Relaxed point defects in HgTeGa4Sb4 (Imm2)

Each is one defect in a periodic cell, named by the atoms that it adds and removes. Nearby atoms may have rearranged, and its site needn't be the most stable one. Unless it was free, the lattice is the bulk crystal's, which may come from another functional.

One Te vacancy (Ga20Hg5Sb20Te4, charge +2), relaxed in r2SCAN+rVV10:
49
Lattice="-8.6827 0 6.2088 2.1707 10.9617 3.1044 -4.3414 0 -12.4176" pbc="T T T"
Ga -6.512 2.659 -9.105
Sb -4.333 6.525 -7.887
Sb -8.708 2.305 -7.772
Sb -4.31 2.28 -7.792
Ga -4.351 4.423 -6.241
Ga -8.674 4.466 -6.238
Ga -4.339 8.25 -5.949
Sb -10.844 4.351 -4.72
Sb -6.522 4.356 -4.727
Sb -2.178 4.356 -4.74
Sb -6.566 8.633 -4.648
Sb -2.126 8.642 -4.647
Te -2.141 0.007 -4.478
Te -6.533 0.012 -4.417
Hg -6.512 10.957 -3.186
Hg -2.223 10.953 -3.183
Ga -10.822 2.279 -3.084
Ga -6.515 2.308 -3.057
Ga -2.161 2.277 -3.109
Ga -10.799 6.467 -3.135
Ga -6.51 6.463 -3.125
Ga -2.173 6.457 -3.133
Sb -8.679 2.319 -1.566
Sb -4.316 2.422 -1.604
Sb -8.668 6.59 -1.604
Sb -4.345 6.619 -1.627
Sb 0.001 6.611 -1.632
Te -8.775 10.954 -1.351
Hg -4.547 0.038 -0.372
Ga -8.691 4.451 -0.049
Ga -4.381 4.512 -0.031
Ga 0.031 4.518 -0.02
Ga -8.661 8.656 0.025
Ga -4.352 8.658 0.038
Ga -0.008 8.686 -0.008
Sb -2.185 4.442 1.438
Sb -6.537 4.375 1.48
Sb -6.512 8.641 1.537
Sb -2.16 8.61 1.507
Te -6.414 0.004 1.785
Hg -6.429 10.957 2.978
Ga -6.511 2.315 3.12
Ga -6.522 6.492 3.052
Ga -2.209 6.52 3.098
Sb -8.699 2.421 4.61
Sb -4.371 6.583 4.593
Hg -8.462 0.02 5.804
Ga -4.357 8.644 6.226
Sb -6.546 8.575 7.715

One Te vacancy (Ga20Hg5Sb20Te4, charge -2), loosely relaxed in r2SCAN+rVV10:
49
Lattice="-8.6827 0 6.2088 2.1707 10.9617 3.1044 -4.3414 0 -12.4176" pbc="T T T"
Ga -6.324 2.233 -9.628
Sb -8.515 2.284 -8.015
Sb -4.295 2.285 -7.883
Sb -4.331 6.469 -7.907
Ga -4.473 8.635 -6.387
Ga -8.613 4.405 -6.348
Ga -4.34 4.385 -6.299
Sb -10.841 4.375 -4.855
Sb -2.265 8.677 -4.851
Sb -6.485 4.31 -4.719
Sb -2.203 4.314 -4.711
Sb -6.567 8.545 -4.724
Te -11.007 0.042 -4.623
Te -6.58 0.005 -4.505
Te -2.152 0.005 -4.499
Hg -6.559 10.952 -3.404
Ga -10.859 6.576 -3.3
Hg -2.174 10.932 -3.289
Ga -10.789 2.284 -3.168
Ga -2.211 6.546 -3.24
Ga -6.527 6.465 -3.123
Ga -6.364 2.244 -3.021
Ga -2.212 2.26 -2.99
Sb -8.739 6.582 -1.653
Sb -0.031 6.682 -1.665
Sb -8.634 2.349 -1.637
Sb -4.328 6.598 -1.613
Sb -4.304 1.999 -1.368
Hg -8.639 0.019 -0.181
Ga -0.02 4.47 -0.189
Ga -4.334 4.35 -0.146
Ga -8.712 8.729 -0.078
Ga -8.716 4.452 -0.04
Ga -4.304 8.708 0.063
Ga -0.004 8.7 0.108
Hg -0.927 0.786 0.797
Sb -2.181 4.488 1.419
Sb -6.519 4.363 1.454
Sb -6.545 8.647 1.474
Sb -2.154 8.917 1.66
Ga -6.518 6.504 3.042
Ga -2.183 6.623 3
Ga -6.483 2.233 3.088
Hg -1.208 10.147 4.224
Sb -8.663 2.197 4.646
Sb -4.358 6.644 4.606
Te -4.154 10.93 4.76
Ga -4.505 8.751 6.33
Sb -6.622 8.964 7.95

One Te vacancy (Ga20Hg5Sb20Te4, charge -1, atomic moments summing to 0.6 μB), relaxed in r2SCAN+rVV10:
49
Lattice="-8.6827 0 6.2088 2.1707 10.9617 3.1044 -4.3414 0 -12.4176" pbc="T T T"
Ga -6.327 2.226 -9.604
Sb -8.518 2.289 -7.997
Sb -4.295 2.296 -7.868
Sb -4.33 6.473 -7.947
Hg -8.738 0.008 -6.482
Ga -4.475 8.632 -6.406
Ga -8.618 4.416 -6.335
Ga -4.344 4.413 -6.282
Sb -10.838 4.385 -4.842
Sb -2.274 8.664 -4.841
Sb -6.487 4.316 -4.717
Sb -2.192 4.315 -4.715
Sb -6.566 8.583 -4.74
Te -11.005 0.046 -4.588
Te -6.574 -0.001 -4.506
Te -2.147 0.015 -4.507
Ga -10.839 6.604 -3.308
Hg -2.177 10.928 -3.292
Ga -2.205 6.532 -3.224
Ga -10.791 2.304 -3.145
Ga -6.509 6.483 -3.139
Ga -6.371 2.242 -3.022
Ga -2.224 2.262 -2.995
Sb -8.721 6.596 -1.663
Sb -0.027 6.673 -1.654
Sb -8.627 2.347 -1.627
Sb -4.327 6.584 -1.606
Sb -4.311 1.991 -1.373
Hg -8.632 0.012 -0.185
Ga -0.02 4.481 -0.16
Ga -4.366 4.335 -0.137
Ga -8.721 8.72 -0.063
Ga -8.705 4.46 -0.049
Ga -4.325 8.704 0.05
Ga -0.006 8.714 0.094
Hg -0.873 0.71 0.808
Sb -2.196 4.454 1.408
Sb -6.535 4.351 1.476
Sb -6.546 8.643 1.48
Sb -2.158 8.871 1.638
Ga -6.522 6.499 3.046
Ga -2.204 6.597 2.997
Ga -6.489 2.209 3.108
Hg -1.203 10.201 4.114
Sb -4.36 6.637 4.603
Sb -8.682 2.209 4.67
Te -4.134 10.931 4.753
Ga -4.499 8.758 6.305
Sb -6.61 8.981 7.923

One Sb vacancy (Ga20Hg5Sb19Te5, charge +3), relaxed in r2SCAN+rVV10:
49
Lattice="-8.6827 0 6.2088 2.1707 10.9617 3.1044 -4.3414 0 -12.4176" pbc="T T T"
Te -6.396 0.004 -10.673
Sb -4.367 6.623 -7.85
Sb -8.753 2.33 -7.687
Ga -8.679 4.547 -6.266
Ga -4.421 8.7 -6.161
Ga -4.356 4.821 -5.96
Sb -2.17 8.57 -4.799
Sb -6.563 4.332 -4.683
Sb -2.138 4.315 -4.723
Sb -10.881 4.424 -4.732
Sb -6.567 8.62 -4.672
Te -6.588 0.03 -4.417
Te -2.062 0.025 -4.422
Ga -10.328 2.249 -3.417
Ga -2.178 6.477 -3.165
Hg -6.56 10.912 -3.238
Ga -10.83 6.5 -3.084
Ga -6.496 6.503 -3.124
Ga -6.449 2.28 -3.004
Ga -2.205 2.285 -3.039
Hg -2.147 10.389 -2.836
Sb -8.663 6.626 -1.615
Sb -4.329 6.628 -1.633
Sb -0.018 6.608 -1.64
Sb -8.62 2.318 -1.49
Sb -4.314 2.332 -1.508
Te -8.788 10.952 -1.366
Ga -4.352 4.509 -0.057
Ga -0.008 4.468 -0.07
Ga -8.661 4.514 -0.047
Ga -8.605 8.689 0.036
Ga -4.328 8.669 0.049
Ga -0.016 8.656 0.026
Sb -6.508 4.367 1.476
Sb -2.171 4.409 1.467
Sb -6.488 8.597 1.543
Sb -2.163 8.639 1.533
Te -6.471 0.012 1.77
Ga -2.665 2.246 2.834
Hg -6.416 10.897 2.946
Hg -2.12 10.937 2.986
Ga -6.513 2.295 3.106
Ga -6.529 6.459 3.074
Ga -2.209 6.5 3.074
Sb -8.68 2.388 4.58
Sb -4.362 6.642 4.575
Hg -8.674 0.012 5.841
Ga -4.369 8.684 6.234
Sb -6.537 8.57 7.716

One Sb vacancy (Ga20Hg5Sb19Te5, charge -3), relaxed in r2SCAN+rVV10:
49
Lattice="-8.6827 0 6.2088 2.1707 10.9617 3.1044 -4.3414 0 -12.4176" pbc="T T T"
Ga -6.493 2.34 -9.313
Ga -4.352 6.347 -7.87
Sb -8.654 2.346 -7.727
Sb -4.346 2.428 -7.73
Te -4.328 10.929 -7.343
Ga -8.681 4.502 -6.188
Ga -4.327 4.621 -6.165
Sb -6.226 8.498 -4.985
Sb -2.454 8.503 -5.004
Sb -6.51 4.388 -4.643
Sb -2.161 4.409 -4.638
Sb -10.868 4.485 -4.65
Te -10.748 0.031 -4.459
Te -6.488 0.028 -4.48
Te -2.269 0.033 -4.464
Hg -2.209 10.819 -3.567
Hg -6.458 10.766 -3.446
Ga -6.519 6.615 -3.161
Ga -2.133 6.649 -3.157
Ga -10.876 2.335 -3.071
Ga -6.521 2.282 -3.04
Ga -2.159 2.309 -3.031
Ga -10.969 6.616 -2.949
Sb -8.661 6.688 -1.598
Sb -4.332 6.672 -1.608
Sb -0.006 6.686 -1.567
Sb -8.705 2.381 -1.543
Sb -4.342 2.378 -1.522
Hg -8.692 0.056 -0.067
Hg -4.159 0.075 -0.022
Hg -0.099 0.083 0.034
Ga -8.695 4.543 -0.022
Ga -4.328 4.549 -0.011
Ga -0.02 4.545 0.015
Ga -8.732 8.713 0.14
Ga -4.321 8.737 0.068
Ga 0.016 8.746 0.113
Sb -6.525 4.403 1.523
Sb -2.189 4.501 1.566
Sb -6.509 8.688 1.578
Sb -2.173 8.699 1.613
Te -6.498 0.033 1.814
Ga -6.51 6.534 3.121
Ga -6.494 2.319 3.201
Ga -2.078 6.613 3.261
Sb -4.362 6.655 4.647
Sb -8.681 2.372 4.709
Ga -4.3 8.689 6.397
Sb -6.513 8.721 7.844

One Sb vacancy (Ga20Hg5Sb19Te5, charge +1), loosely relaxed in r2SCAN+rVV10:
49
Lattice="-8.6827 0 6.2088 2.1707 10.9617 3.1044 -4.3414 0 -12.4176" pbc="T T T"
Te -6.451 0.037 -10.666
Ga -6.02 2.26 -9.193
Ga -2.983 2.384 -8.976
Sb -8.452 2.346 -7.855
Sb -4.343 6.564 -7.87
Hg -8.773 0.075 -6.384
Ga -8.729 4.402 -6.24
Ga -4.297 4.562 -6.162
Ga -4.403 8.699 -6.205
Sb -6.521 4.326 -4.754
Sb -2.147 8.578 -4.848
Sb -10.918 4.273 -4.663
Sb -2.116 4.321 -4.712
Sb -6.545 8.659 -4.674
Te -6.578 0.024 -4.444
Te -2.055 0.032 -4.42
Te -10.887 0.161 -4.36
Ga -10.829 6.47 -3.195
Ga -6.469 6.507 -3.158
Ga -2.18 6.514 -3.18
Ga -6.677 2.309 -3.037
Ga -2.179 2.284 -3.014
Hg -2.119 10.446 -2.908
Sb -8.998 2.409 -1.658
Sb -8.663 6.619 -1.653
Sb 0.002 6.626 -1.669
Sb -4.41 2.325 -1.57
Sb -4.311 6.601 -1.611
Hg -8.59 0.116 -0.263
Ga -8.659 4.472 -0.078
Ga 0.034 4.519 -0.072
Ga -8.594 8.759 -0.075
Ga -4.327 4.438 -0.034
Ga 0.011 8.661 0.038
Ga -4.327 8.68 0.054
Sb -2.11 4.274 1.481
Sb -6.498 4.356 1.469
Sb -2.149 8.598 1.546
Sb -6.503 8.666 1.53
Te -6.483 0.015 1.716
Hg -2.127 10.949 2.937
Ga -2.194 6.407 3.039
Ga -6.509 6.503 3.034
Ga -6.409 2.279 3.115
Sb -8.61 2.345 4.635
Sb -4.359 6.56 4.589
Ga -4.344 8.655 6.193
Sb -6.493 8.627 7.72
Hg -6.42 10.948 9.16

One Sb vacancy (Ga20Hg5Sb19Te5, charge -1), loosely relaxed in r2SCAN+rVV10:
49
Lattice="-8.6827 0 6.2088 2.1707 10.9617 3.1044 -4.3414 0 -12.4176" pbc="T T T"
Ga -5.776 2.122 -9.318
Sb -8.296 2.3 -7.928
Sb -4.31 6.262 -7.734
Te -4.29 10.829 -7.599
Hg -4.438 1.352 -6.739
Hg -8.494 0.011 -6.43
Ga -8.647 4.349 -6.294
Ga -4.251 8.514 -6.153
Ga -4.365 4.045 -6.072
Sb -10.868 4.29 -4.771
Sb -6.491 8.584 -4.706
Sb -6.59 4.298 -4.61
Sb -2.176 4.437 -4.606
Sb -2.179 9.061 -4.593
Te -10.738 0.01 -4.479
Te -2.353 0.059 -4.475
Ga -2.196 6.771 -3.172
Ga -11.581 2.236 -3.113
Ga -10.853 6.392 -3.148
Ga -6.512 6.505 -3.08
Ga -6.783 2.185 -2.994
Ga -2.15 2.273 -3.017
Sb -0.009 6.665 -1.653
Sb -9.111 2.328 -1.613
Sb -4.436 2.326 -1.575
Sb -8.713 6.593 -1.558
Sb -4.33 6.629 -1.565
Te -4.239 10.948 -1.329
Hg -8.809 0.071 -0.076
Ga 0.009 4.523 -0.102
Ga -8.753 4.405 -0.029
Ga -4.335 4.434 -0.024
Ga 0.014 8.73 0.021
Ga -8.72 8.725 0.067
Ga -4.354 8.697 0.101
Sb -2.108 4.233 1.478
Sb -6.525 4.315 1.48
Sb -2.137 8.539 1.567
Sb -6.535 8.674 1.573
Hg -2.157 10.932 2.909
Ga -6.521 6.481 3.039
Ga -6.337 2.234 3.144
Ga -2.115 6.355 3.082
Sb -8.568 2.316 4.643
Sb -4.335 6.524 4.563
Te -4.352 10.928 4.842
Ga -4.333 8.593 6.218
Sb -6.504 8.574 7.736
Hg -6.403 10.908 9.161

One Sb vacancy (Ga20Hg5Sb19Te5, charge -2, atomic moments summing to 0.6 μB), relaxed in r2SCAN+rVV10:
49
Lattice="-8.6827 0 6.2088 2.1707 10.9617 3.1044 -4.3414 0 -12.4176" pbc="T T T"
Ga -6.49 2.322 -9.313
Ga -4.357 6.368 -7.839
Sb -8.652 2.34 -7.73
Sb -4.346 2.433 -7.733
Te -4.313 10.896 -7.321
Ga -8.686 4.493 -6.186
Ga -4.344 4.615 -6.161
Sb -6.174 8.49 -4.983
Sb -2.471 8.558 -4.936
Sb -10.875 4.484 -4.652
Sb -6.517 4.372 -4.634
Sb -2.166 4.414 -4.643
Te -10.753 0.041 -4.475
Te -6.497 0.036 -4.456
Te -2.251 0.041 -4.46
Hg -6.434 10.764 -3.451
Hg -2.199 10.867 -3.485
Ga -6.513 6.605 -3.168
Ga -2.16 6.637 -3.154
Ga -10.875 2.339 -3.068
Ga -6.519 2.283 -3.011
Ga -2.166 2.321 -3.028
Ga -10.981 6.628 -2.977
Sb -8.672 6.695 -1.602
Sb -4.335 6.665 -1.584
Sb -0.003 6.685 -1.574
Sb -8.707 2.388 -1.534
Sb -4.332 2.372 -1.506
Hg -8.693 0.059 -0.075
Hg -4.131 0.066 -0.024
Hg -0.115 0.079 0.023
Ga -4.336 4.541 0.004
Ga -0.021 4.536 0.001
Ga -8.7 4.552 -0.018
Ga -8.765 8.736 0.097
Ga -4.343 8.741 0.07
Ga 0.017 8.749 0.09
Sb -6.528 4.397 1.528
Sb -2.179 4.475 1.558
Sb -6.534 8.688 1.579
Sb -2.162 8.693 1.614
Te -6.482 0.035 1.794
Ga -6.522 6.534 3.106
Ga -6.498 2.312 3.204
Ga -2.083 6.59 3.22
Sb -4.345 6.638 4.636
Sb -8.686 2.365 4.7
Ga -4.276 8.698 6.337
Sb -6.483 8.724 7.825

One Hg vacancy (Ga20Hg4Sb20Te5, charge -2), relaxed in r2SCAN+rVV10:
49
Lattice="-8.6827 0 6.2088 2.1707 10.9617 3.1044 -4.3414 0 -12.4176" pbc="T T T"
Ga -6.391 2.247 -9.206
Sb -8.661 2.324 -7.801
Sb -4.331 6.561 -7.798
Sb -4.349 1.977 -7.554
Te -4.36 10.932 -7.557
Hg -8.554 0.003 -6.313
Ga -4.341 4.322 -6.33
Ga -8.691 4.437 -6.226
Ga -4.229 8.634 -6.106
Sb -10.892 4.315 -4.707
Sb -6.509 4.36 -4.72
Sb -2.19 4.384 -4.736
Sb -6.487 8.636 -4.684
Te -6.301 0.011 -4.561
Te -2.384 0.029 -4.571
Sb -2.183 8.962 -4.476
Ga -2.173 6.61 -3.257
Ga -10.867 6.473 -3.16
Ga -6.539 2.22 -3.118
Ga -2.164 2.249 -3.129
Ga -6.512 6.496 -3.128
Ga -10.974 2.253 -2.985
Sb -8.704 2.313 -1.606
Sb -4.352 2.364 -1.608
Sb -8.706 6.616 -1.607
Sb -4.319 6.617 -1.625
Sb -0.024 6.629 -1.647
Te -8.622 10.954 -1.346
Hg -4.33 0.009 -0.206
Hg -8.816 0.002 -0.104
Ga -8.692 4.448 -0.063
Ga -0.01 4.489 -0.061
Ga -4.321 4.475 -0.033
Ga -4.367 8.744 -0.02
Ga 0.007 8.752 -0.032
Ga -8.803 8.67 0.105
Sb -2.155 4.333 1.524
Sb -6.522 4.369 1.478
Sb -2.182 8.62 1.491
Sb -6.537 8.654 1.498
Te -6.537 0 1.727
Ga -6.501 2.279 3.133
Ga -6.512 6.515 3.055
Ga -2.156 6.499 3.075
Sb -8.693 2.332 4.617
Sb -4.348 6.59 4.602
Hg -8.646 0.007 6.09
Ga -4.325 8.673 6.249
Sb -6.525 8.644 7.724

One Ga vacancy (Ga19Hg5Sb20Te5, charge -3), relaxed in r2SCAN+rVV10:
49
Lattice="-8.6827 0 6.2088 2.1707 10.9617 3.1044 -4.3414 0 -12.4176" pbc="T T T"
Te -6.519 0.01 -10.705
Ga -6.509 2.28 -9.309
Sb -4.356 6.631 -7.865
Sb -4.353 2.331 -7.775
Sb -8.687 2.361 -7.788
Hg -8.651 0.007 -6.36
Hg -4.147 0.022 -6.269
Ga -4.337 4.504 -6.271
Ga -8.703 4.502 -6.236
Ga -4.314 8.694 -6.183
Sb -10.894 4.406 -4.713
Sb -6.519 4.371 -4.715
Sb -2.184 4.389 -4.724
Sb -6.514 8.629 -4.693
Sb -2.169 8.641 -4.633
Te -10.868 0.008 -4.452
Ga -2.149 2.25 -3.158
Ga -10.825 6.621 -3.195
Ga -10.855 2.312 -3.08
Ga -6.478 2.274 -3.06
Ga -6.493 6.503 -3.112
Ga -2.055 6.466 -3.07
Sb -8.677 2.322 -1.573
Sb -4.301 2.307 -1.57
Sb -8.688 6.617 -1.601
Sb -4.315 6.618 -1.606
Sb -0.007 6.867 -1.453
Te -4.317 10.939 -1.327
Te 0.017 10.85 -1.165
Ga -0.003 4.568 -0.135
Hg -8.824 0.02 -0.045
Ga -8.674 4.465 -0.036
Ga -4.323 4.455 -0.046
Ga -8.662 8.679 0.08
Ga -4.273 8.644 0.163
Sb -1.901 8.547 1.286
Sb -6.502 4.359 1.495
Sb -2.155 4.397 1.495
Sb -6.506 8.63 1.594
Hg -2.233 10.775 2.808
Ga -2.236 6.603 3.029
Ga -6.54 2.267 3.143
Ga -6.639 6.45 3.144
Sb -4.385 6.631 4.599
Sb -8.709 2.336 4.658
Te -4.317 10.942 4.87
Ga -4.446 8.655 6.35
Sb -6.814 8.577 7.497
Hg -6.465 10.805 9.012

One interstitial Te atom (Ga20Hg5Sb20Te6, charge -2), loosely relaxed in r2SCAN+rVV10:
51
Lattice="-8.6827 0 6.2088 2.1707 10.9617 3.1044 -4.3414 0 -12.4176" pbc="T T T"
Te -6.371 0.12 -10.711
Ga -6.49 2.33 -9.242
Sb -4.313 2.466 -7.791
Sb -4.327 6.638 -7.782
Sb -8.662 2.381 -7.728
Hg -4.263 0.051 -6.522
Hg -8.607 0.038 -6.281
Ga -4.266 8.793 -6.252
Ga -8.667 4.554 -6.227
Ga -4.491 4.548 -6.13
Sb -2.09 8.626 -4.755
Sb -2.32 4.326 -4.651
Sb -10.816 4.445 -4.696
Sb -6.338 8.698 -4.677
Sb -6.609 4.367 -4.609
Te -10.902 0.043 -4.54
Te -2.19 0.099 -4.488
Te -6.384 0.042 -4.423
Ga -10.869 2.251 -3.233
Ga -2.089 6.508 -3.19
Ga -6.456 6.519 -3.064
Ga -6.568 2.29 -2.971
Ga -2.246 2.296 -2.997
Sb -8.825 7.61 -2.483
Ga -10.672 5.751 -2.389
Sb 0.058 6.617 -1.673
Sb -8.801 2.081 -1.615
Sb -4.219 6.62 -1.595
Sb -4.39 2.366 -1.472
Ga -9.695 4.309 -0.693
Te -7.539 5.672 -0.287
Ga 0.052 8.753 -0.069
Ga -4.155 4.507 0.038
Ga 0.094 4.535 -0.024
Ga -8.594 8.606 -0.041
Ga -4.29 8.702 0.055
Sb -2.03 4.408 1.529
Sb -6.464 8.593 1.548
Sb -2.11 8.659 1.503
Sb -6.181 4.304 1.742
Te -6.425 0.007 1.829
Hg -2.078 10.954 2.992
Ga -2.104 6.544 3.076
Hg -6.414 10.822 3.08
Ga -6.34 6.502 3.178
Ga -6.536 2.204 3.274
Sb -8.731 2.36 4.689
Sb -4.206 6.727 4.681
Ga -4.306 8.731 6.422
Sb -6.594 8.375 7.721
Hg -6.448 10.81 8.891

One interstitial Sb atom (Ga20Hg5Sb21Te5, charge +1), loosely relaxed in r2SCAN+rVV10:
51
Lattice="-8.6827 0 6.2088 2.1707 10.9617 3.1044 -4.3414 0 -12.4176" pbc="T T T"
Ga -6.676 2.225 -9.49
Sb -4.42 2.433 -8.136
Sb -8.721 2.357 -7.868
Sb -4.334 6.509 -7.897
Te -4.276 10.925 -7.729
Sb -3.199 0.047 -7.297
Ga -8.63 4.499 -6.354
Ga -4.491 8.653 -6.364
Ga -4.319 4.371 -6.306
Sb -2.256 8.601 -4.965
Hg -4.267 0.076 -4.876
Sb -10.798 4.447 -4.861
Sb -6.505 4.298 -4.808
Sb -6.57 8.586 -4.775
Sb -2.19 4.419 -4.743
Te -1.488 0.016 -3.9
Hg -6.394 10.948 -3.467
Ga -10.825 2.363 -3.297
Ga -6.471 6.439 -3.26
Ga -2.186 6.598 -3.191
Ga -10.798 6.439 -3.149
Ga -6.621 2.381 -2.992
Ga -2.192 2.423 -2.996
Sb -8.613 6.5 -1.719
Sb -4.367 6.627 -1.689
Sb -0.025 6.63 -1.673
Sb -8.801 2.382 -1.564
Sb -4.406 2.369 -1.589
Te -8.545 10.954 -1.48
Te -4.671 10.942 -1.074
Ga -8.679 8.587 -0.159
Ga -4.361 4.509 -0.096
Ga 0.013 4.538 -0.059
Ga -8.686 4.485 -0.018
Ga -4.446 8.54 0.111
Ga -0.036 8.582 0.083
Sb -2.199 4.366 1.394
Sb -6.512 4.345 1.457
Sb -6.631 8.559 1.531
Sb -2.23 8.568 1.512
Hg -2.093 10.945 2.821
Hg -6.477 10.946 2.877
Ga -2.175 6.43 3.033
Ga -6.559 2.25 3.078
Ga -6.534 6.437 3.058
Sb -4.342 6.621 4.522
Sb -8.672 2.426 4.656
Te -4.228 10.951 4.782
Hg -8.509 0.016 5.936
Ga -4.415 8.677 6.177
Sb -6.528 8.569 7.762

One interstitial Sb atom (Ga20Hg5Sb21Te5, charge +3), loosely relaxed in r2SCAN+rVV10:
51
Lattice="-8.6827 0 6.2088 2.1707 10.9617 3.1044 -4.3414 0 -12.4176" pbc="T T T"
Ga -6.435 2.304 -9.285
Sb -2.144 9.046 -7.863
Sb -8.636 2.381 -7.837
Sb -4.329 2.352 -7.755
Sb -4.368 6.579 -7.811
Te -4.408 10.939 -7.573
Hg -8.553 0.084 -6.43
Hg -4.366 0.034 -6.34
Ga -8.631 4.467 -6.247
Ga -4.333 4.468 -6.198
Ga -4.485 8.635 -6.027
Sb -10.85 4.252 -4.788
Sb -6.513 4.342 -4.709
Sb -2.177 4.35 -4.722
Sb -6.612 8.622 -4.552
Sb -2.144 8.637 -4.641
Te -2.159 0.001 -4.481
Ga -6.471 2.27 -3.073
Ga -2.212 2.268 -3.119
Ga -10.839 6.281 -3.137
Ga -6.501 6.431 -3.111
Ga -2.171 6.448 -3.138
Ga -10.872 2.278 -3.031
Sb -8.66 2.345 -1.621
Sb -4.325 2.357 -1.572
Sb -8.657 6.561 -1.567
Sb -4.333 6.606 -1.632
Sb 0.003 6.622 -1.639
Te -8.56 10.913 -1.287
Te -4.341 10.951 -1.337
Hg -8.669 0.082 -0.135
Ga -4.321 4.491 -0.058
Ga -8.69 4.416 -0.006
Ga -0.027 4.534 0
Ga -4.295 8.651 0.002
Ga -0.039 8.693 -0.011
Ga -8.464 8.614 0.229
Sb -6.488 4.392 1.442
Sb -2.186 4.36 1.484
Sb -2.161 8.594 1.508
Sb -6.328 8.64 1.667
Te -6.483 0.028 1.761
Hg -2.29 10.947 2.83
Ga -6.425 2.329 3.071
Ga -6.491 6.448 3.094
Ga -2.184 6.478 3.056
Sb -8.662 2.563 4.46
Sb -4.333 6.586 4.605
Hg -8.619 0.118 5.454
Ga -4.261 8.693 6.179
Sb -6.497 8.441 7.618

One interstitial Sb atom (Ga20Hg5Sb21Te5, charge -1), loosely relaxed in r2SCAN+rVV10:
51
Lattice="-8.6827 0 6.2088 2.1707 10.9617 3.1044 -4.3414 0 -12.4176" pbc="T T T"
Te -6.725 0.113 -10.656
Ga -6.62 2.335 -9.2
Sb -4.391 6.677 -7.819
Sb -8.794 2.391 -7.728
Sb -4.497 2.635 -7.654
Hg -4.171 0.162 -6.541
Ga -4.328 8.777 -6.229
Ga -8.71 4.453 -6.108
Ga -4.48 4.675 -6.088
Sb -6.505 8.498 -4.774
Sb -2.262 4.417 -4.7
Sb -10.962 4.502 -4.719
Sb -2.121 8.696 -4.728
Sb -6.594 4.36 -4.565
Te -2.167 0.026 -4.429
Sb -12.14 0.197 -3.889
Hg -6.532 10.89 -3.558
Ga -2.237 6.567 -3.154
Ga -2.281 2.314 -3.093
Ga -11.126 2.463 -3.088
Ga -6.582 6.499 -3.051
Ga -10.913 6.6 -3.133
Ga -6.578 2.18 -3.046
Sb -8.858 2.234 -1.656
Sb -4.424 2.362 -1.553
Sb -8.761 6.46 -1.59
Sb -4.383 6.625 -1.591
Sb -0.087 6.632 -1.594
Te -4.088 10.934 -1.378
Te -7.332 10.385 -0.951
Hg -4.523 0.015 -0.167
Ga -8.783 4.307 -0.065
Ga -4.402 4.496 -0.02
Ga -0.092 4.506 -0.038
Ga 0.012 8.701 0.049
Ga -4.303 8.677 0.072
Ga -8.505 8.326 0.193
Sb -6.6 4.314 1.465
Sb -2.249 4.369 1.514
Sb -2.153 8.627 1.559
Sb -6.384 8.389 1.744
Hg -6.6 10.866 2.887
Ga -6.565 2.276 3.117
Ga -2.212 6.494 3.092
Ga -6.532 6.277 3.244
Sb -8.774 2.455 4.532
Sb -4.348 6.496 4.667
Te -4.443 10.936 4.885
Hg -8.438 0.166 5.934
Ga -4.373 8.623 6.221
Sb -6.512 8.734 7.745

One interstitial Sb atom (Ga20Hg5Sb21Te5, charge -3), relaxed in r2SCAN+rVV10:
51
Lattice="-8.6827 0 6.2088 2.1707 10.9617 3.1044 -4.3414 0 -12.4176" pbc="T T T"
Te -6.369 0.123 -10.707
Ga -6.485 2.328 -9.229
Sb -4.282 2.493 -7.822
Sb -4.353 6.664 -7.786
Sb -8.631 2.35 -7.671
Hg -4.231 0.068 -6.569
Ga -8.658 4.552 -6.215
Ga -4.291 8.806 -6.222
Ga -4.493 4.562 -6.139
Sb -2.084 8.61 -4.764
Sb -2.306 4.34 -4.673
Sb -10.831 4.493 -4.718
Sb -6.6 4.358 -4.597
Sb -6.347 8.628 -4.618
Te -2.176 0.129 -4.505
Te -6.351 0.016 -4.428
Ga -10.848 2.265 -3.304
Ga -2.092 6.511 -3.179
Hg -6.456 10.948 -3.138
Ga -6.552 2.267 -2.978
Ga -2.221 2.319 -2.994
Ga -6.548 6.423 -2.938
Sb -8.933 7.666 -2.579
Ga -10.704 5.752 -2.378
Sb -8.803 2.128 -1.635
Sb -4.215 6.606 -1.597
Sb -4.374 2.378 -1.473
Te -8.719 10.941 -1.364
Ga -9.652 4.369 -0.701
Sb -7.553 5.79 -0.364
Ga 0.011 8.77 -0.113
Ga 0.075 4.532 -0.042
Ga -8.571 8.316 0.012
Ga -4.212 4.514 0.071
Ga -4.301 8.679 0.065
Sb -2.053 4.396 1.52
Sb -2.116 8.646 1.5
Sb -6.449 8.653 1.591
Sb -6.297 4.31 1.688
Te -6.374 0.038 1.869
Hg -2.068 10.952 2.965
Ga -6.331 6.498 3.143
Ga -2.118 6.525 3.074
Hg -6.345 10.9 3.103
Ga -6.472 2.257 3.304
Sb -8.614 6.619 4.518
Sb -8.698 2.343 4.693
Sb -4.215 6.712 4.673
Ga -4.291 8.724 6.425
Sb -6.626 8.414 7.654
Hg -6.385 10.802 8.938
